Relaxed structures: In0.25Al0.75P/Al0.125Ga0.875As on GaAs(001)

Each layer is strained to the substrate's lattice, and an alloy is one quasirandom cell.

A superlattice of the two layers (Al21As24Ga20In7P24), relaxed in r2SCAN:
96
Lattice="7.9917 0 0 0 7.9917 0 0 0 33.3745" pbc="T T T"
Al 4.035 0.005 0.677
In 7.944 0.006 0.655
Al 4.03 3.992 0.673
Al 7.954 3.992 0.671
P 1.994 3.996 1.895
P 2.09 0.003 1.977
P 5.991 3.986 2.073
P 5.895 0.011 2.157
Al 5.977 5.981 3.426
In 2.009 2.018 3.463
Al 5.976 2.012 3.469
In 2.009 5.976 3.457
P 7.873 5.994 4.844
P 4.092 2.007 4.907
P 7.891 1.998 4.882
P 4.112 5.984 4.868
Al 4.038 4.013 6.175
Al 7.939 4.013 6.171
Al 4.041 7.973 6.18
Al 7.942 7.975 6.174
P 2.002 4.095 7.398
P 1.996 7.893 7.422
P 5.978 3.997 7.534
P 5.993 -0.001 7.558
In 2.017 2.011 8.849
Al 2.013 5.979 8.837
Al 5.977 2.013 8.853
Al 5.979 5.979 8.851
P 7.982 5.897 10.122
P 7.881 2.094 10.215
P 4.009 5.994 10.205
P 4.11 1.996 10.298
Al 4.04 4.015 11.567
Al 7.939 4.018 11.568
Al 4.047 7.972 11.576
In 7.931 7.968 11.581
P 1.995 3.999 12.772
P 2.097 7.99 12.87
P 5.986 4.018 12.984
P 5.884 7.975 13.085
In 2.017 2.026 14.341
Al 5.973 2.022 14.346
In 2.018 5.968 14.348
Al 5.974 5.973 14.377
P 7.891 2.003 15.746
P 4.096 2.019 15.787
P 4.09 5.974 15.801
P 7.899 5.989 15.758
Ga 4.038 0.002 17.081
Al 7.958 0.001 17.052
Ga 4.035 3.994 17.111
Ga 7.953 3.995 17.073
As 1.994 0.003 18.439
As 6.008 0.002 18.52
As 1.99 3.993 18.457
As 6.004 3.992 18.542
Ga 1.997 1.994 19.874
Al 5.997 1.991 19.927
Ga 1.997 5.997 19.867
Ga 5.997 5.997 19.924
As 0.013 1.996 21.31
As 3.985 1.998 21.305
As 0.015 5.996 21.308
As 3.983 5.994 21.304
Ga 0.009 0 22.717
Ga 3.988 0 22.717
Ga 0.009 3.996 22.717
Ga 3.989 3.996 22.717
As 5.997 0 24.119
As 1.999 3.997 24.133
As 5.995 3.996 24.122
As 1.997 7.99 24.13
Ga 1.996 1.996 25.537
Ga 5.998 1.996 25.534
Ga 1.996 5.995 25.536
Ga 5.997 5.995 25.534
As 3.994 1.989 26.937
As 3.994 6.003 26.935
As 0.003 1.992 26.953
As 0.004 5.999 26.951
Ga 3.992 3.998 28.322
Ga 0.006 3.998 28.354
Al 0.006 7.989 28.371
Ga 3.991 7.989 28.362
As 5.974 3.993 29.728
As 5.993 -0.001 29.766
As 2.021 3.998 29.757
As 2.002 7.99 29.795
Ga 2.027 2.015 31.193
Al 5.972 2.012 31.151
Ga 2.027 5.977 31.198
Ga 5.973 5.975 31.15
As 7.971 2.102 32.523
As 7.972 5.894 32.534
As 4.026 1.999 32.625
As 4.026 5.993 32.633
